Relaxed surfaces of ZnBe4Te5 (I-4m2)

Miller indices refer to the conventional cell with roughly a = 4.0 Å, c = 28.8 Å. A slab's termination, or an adsorbate's site, needn't be the most stable one. Unless it was free, the lattice is the bulk crystal's, which may come from another functional.

A (1 1 10) slab (24 Be, 30 Te and 6 Zn atoms), relaxed in r2SCAN+rVV10:
60
Lattice="5.7176 0 0 0 20.2713 0 0 0 24.663" pbc="T T F"
Te 1.538 20.226 6.813
Te 1.254 4.383 7.1
Te 1.45 16.214 7.117
Te 1.389 8.289 7.231
Te 1.415 12.241 7.224
Zn 2.507 2.201 7.588
Be 2.586 18.245 7.645
Be 2.497 6.279 7.816
Be 2.563 14.233 7.81
Be 2.537 10.259 7.873
Zn 0.168 0.144 9.043
Te 4.431 18.242 9.137
Be 0.063 4.28 9.241
Be 0.108 16.223 9.175
Te 4.378 2.277 9.337
Te 4.33 6.257 9.347
Be 0.059 8.247 9.294
Be 0.091 12.232 9.291
Te 4.391 14.233 9.335
Te 4.367 10.247 9.388
Te 1.525 16.215 11.197
Te 1.501 0.259 11.32
Be 2.942 2.238 11.339
Te 1.487 4.236 11.279
Te 1.474 8.234 11.329
Te 1.498 12.228 11.328
Be 2.943 14.222 11.344
Zn 2.97 18.383 11.305
Be 2.904 6.238 11.354
Be 2.921 10.227 11.39
Be 0.084 0.228 13.319
Te 4.357 2.223 13.335
Be 0.062 4.223 13.273
Te 4.333 6.216 13.334
Be 0.046 8.212 13.309
Be 0.083 12.213 13.324
Te 4.36 14.192 13.343
Te 4.346 10.214 13.384
Zn 0.111 16.339 13.358
Te 4.384 18.506 13.466
Te 1.532 0.218 15.328
Te 1.508 4.204 15.275
Te 1.471 8.193 15.316
Te 1.52 12.173 15.326
Be 2.95 2.218 15.372
Be 2.918 6.203 15.369
Be 2.922 10.17 15.422
Te 1.572 16.48 15.526
Be 2.967 18.499 15.488
Zn 3.026 14.306 15.62
Be 5.395 4.191 16.79
Be 5.356 8.172 16.847
Be 5.422 0.218 16.853
Be 5.445 16.477 17.018
Zn 5.366 12.249 17.075
Te 4.274 2.209 17.439
Te 4.248 6.162 17.432
Te 4.309 18.508 17.546
Te 4.113 10.067 17.563
Te 4.397 14.496 17.85

A (100) slab (24 Be, 30 Te and 6 Zn atoms), relaxed in r2SCAN+rVV10:
60
Lattice="4.0429 0 0 0 28.7479 0 0 0 24.3673" pbc="T T F"
Te 2.021 1.795 6.898
Te 2.021 12.728 6.882
Te 2.021 24.24 6.955
Te 2.021 7.294 7.055
Te 2.021 18.726 7.057
Zn 0 0.4 7.519
Be 0 11.693 7.628
Be 0 23.161 7.609
Be 0 6.188 7.664
Be 0 17.631 7.687
Be 2.021 2.964 9.038
Be 2.021 25.634 8.974
Te 0 27.033 8.968
Zn 2.021 14.203 9.053
Be 2.021 20.015 9.143
Te 0 4.363 9.178
Be 2.021 8.553 9.159
Te 0 15.842 9.244
Te 0 21.411 9.207
Te 0 9.949 9.256
Te 2.021 1.538 11.05
Te 2.021 24.305 11.076
Zn 0 28.642 11.063
Be 0 5.741 11.213
Te 2.021 7.148 11.192
Te 2.021 12.705 11.225
Te 2.021 18.651 11.201
Be 0 22.899 11.162
Be 0 11.328 11.291
Be 0 17.243 11.273
Be 2.021 2.869 13.094
Be 2.021 25.702 13.077
Te 0 27.079 13.142
Te 0 4.277 13.167
Be 2.021 8.525 13.205
Be 2.021 20.115 13.154
Te 0 21.521 13.176
Te 0 9.931 13.291
Zn 2.021 14.268 13.304
Te 0 15.912 13.317
Te 2.021 1.468 15.124
Te 2.021 24.323 15.111
Be 0 5.641 15.224
Te 2.021 7.037 15.16
Te 2.021 18.737 15.189
Be 0 22.927 15.208
Be 0 17.338 15.329
Zn 0 28.577 15.315
Be 0 11.26 15.394
Te 2.021 12.659 15.399
Be 2.021 3.257 16.681
Be 2.021 20.562 16.704
Be 2.021 26.067 16.739
Be 2.021 8.787 16.759
Zn 2.021 14.774 16.849
Te 0 4.352 17.311
Te 0 21.668 17.312
Te 0 9.866 17.412
Te 0 16.169 17.47
Te 0 27.102 17.486

A (101) slab (12 Be, 15 Te and 3 Zn atoms), relaxed in r2SCAN+rVV10 with the first 10 atoms held:
30
Lattice="4.0429 0 0 -2.0215 14.5154 0 0 0 25.6256" pbc="T T F"
Be 2.021 2.131 11.134
Te 0 3.513 11.328
Be 2.021 7.652 11.91
Te 0 9.031 12.104
Zn 2.021 13.389 12.717
Te 2.021 0.485 12.943
Be 0 4.612 13.524
Te 2.021 5.991 13.718
Be 0 10.133 14.3
Te 2.021 11.497 14.492
Te 0 4.255 7.185
Be 2.021 3.108 7.597
Te 0 9.628 7.94
Be 2.021 8.463 8.412
Te 2.021 1.077 8.834
Zn 2.021 14.088 9.115
Be 0 5.158 9.512
Te 2.021 6.511 9.741
Be 0 10.591 10.206
Te 2.021 11.977 10.434
Be 2.021 1.485 15.246
Te 0 2.905 15.272
Be 2.021 7.094 15.967
Te 0 8.477 16.082
Zn 2.021 12.919 16.834
Be 0 4.484 17.05
Te 0 14.504 17.077
Te 2.021 5.49 17.809
Be 0 10.086 17.886
Te 2.021 11.006 18.704

A (118) slab (40 Be, 50 Te and 10 Zn atoms), relaxed in r2SCAN+rVV10 with the first 38 atoms held:
100
Lattice="11.4351 0 0 2.8588 18.3677 0 0 0 25.4459" pbc="T T F"
Be 5.718 4.534 10.737
Be 11.435 4.534 10.737
Te 4.288 2.554 10.988
Te 10.006 2.554 10.988
Be 5.718 0.571 11.238
Be 11.435 0.571 11.238
Te 7.147 16.971 11.499
Te 12.865 16.971 11.499
Zn 2.859 14.808 11.604
Zn 8.576 14.808 11.604
Te 7.147 12.645 11.71
Te 12.865 12.645 11.71
Be 2.859 10.677 11.971
Be 8.576 10.677 11.971
Te 1.429 8.694 12.22
Te 7.147 8.694 12.22
Be 2.859 6.714 12.471
Be 8.576 6.714 12.471
Te 1.429 4.734 12.723
Te 7.147 4.734 12.723
Be 2.859 2.755 12.974
Be 8.576 2.755 12.974
Te 1.429 0.774 13.226
Te 7.147 0.774 13.226
Be 5.718 17.159 13.475
Be 11.435 17.159 13.475
Te 4.288 15.192 13.736
Te 10.006 15.192 13.736
Zn 5.718 13.028 13.842
Zn 11.435 13.028 13.842
Te 4.288 10.865 13.947
Te 10.006 10.865 13.947
Be 5.718 8.897 14.208
Be 11.435 8.897 14.208
Te 4.288 6.915 14.457
Te 10.006 6.915 14.457
Be 5.718 4.934 14.709
Be 11.435 4.934 14.709
Te 12.683 16.069 6.998
Te 7.311 16.233 6.954
Te 7.061 12.189 7.644
Te 12.78 12.2 7.648
Zn 2.844 17.748 7.722
Be 8.147 14.307 7.917
Be 2.475 14.249 8.012
Te 1.34 8.271 8.129
Te 7.064 8.244 8.153
Be 2.484 10.313 8.509
Be 8.184 10.307 8.514
Te 1.288 4.373 8.605
Te 7.036 4.323 8.669
Be 2.469 6.394 8.997
Be 8.179 6.356 9.029
Te 6.917 0.446 9.079
Zn 6.1 16.523 9.125
Te 1.568 0.399 9.307
Zn 11.331 16.744 9.321
Be 2.53 2.587 9.405
Be 8.135 2.4 9.502
Te 4.342 14.506 9.46
Te 10.024 14.456 9.46
Be 5.737 12.474 9.674
Be 11.441 12.479 9.702
Te 4.316 10.484 10.005
Te 10.033 10.477 10.004
Be 5.732 8.489 10.192
Be 11.463 8.496 10.198
Te 4.3 6.516 10.506
Te 10.031 6.52 10.513
Te 4.313 2.948 14.933
Te 10.017 2.955 14.94
Be 5.748 0.973 15.25
Be 11.447 0.979 15.251
Te 7.176 17.355 15.439
Te 12.889 17.358 15.444
Be 2.864 15.355 15.742
Be 8.596 15.362 15.771
Be 2.419 7.064 15.945
Be 8.247 6.883 16.041
Te 7.199 13.333 15.987
Te 12.884 13.378 15.986
Te 7.285 9.072 16.14
Zn 2.755 11.089 16.126
Zn 8.955 11.313 16.32
Be 2.463 3.109 16.419
Be 8.185 3.078 16.448
Te 12.635 9.019 16.369
Te 1.319 5.142 16.777
Te 7.005 5.099 16.84
Be 5.342 17.537 16.93
Be 11.043 17.513 16.937
Te 1.346 1.219 17.296
Te 7.059 1.202 17.314
Be 5.333 13.595 17.435
Be 11.008 13.518 17.528
Zn 5.704 10.095 17.725
Te 4.205 15.647 17.792
Te 9.919 15.635 17.804
Te 4.109 11.774 18.449
Te 10.176 11.591 18.489
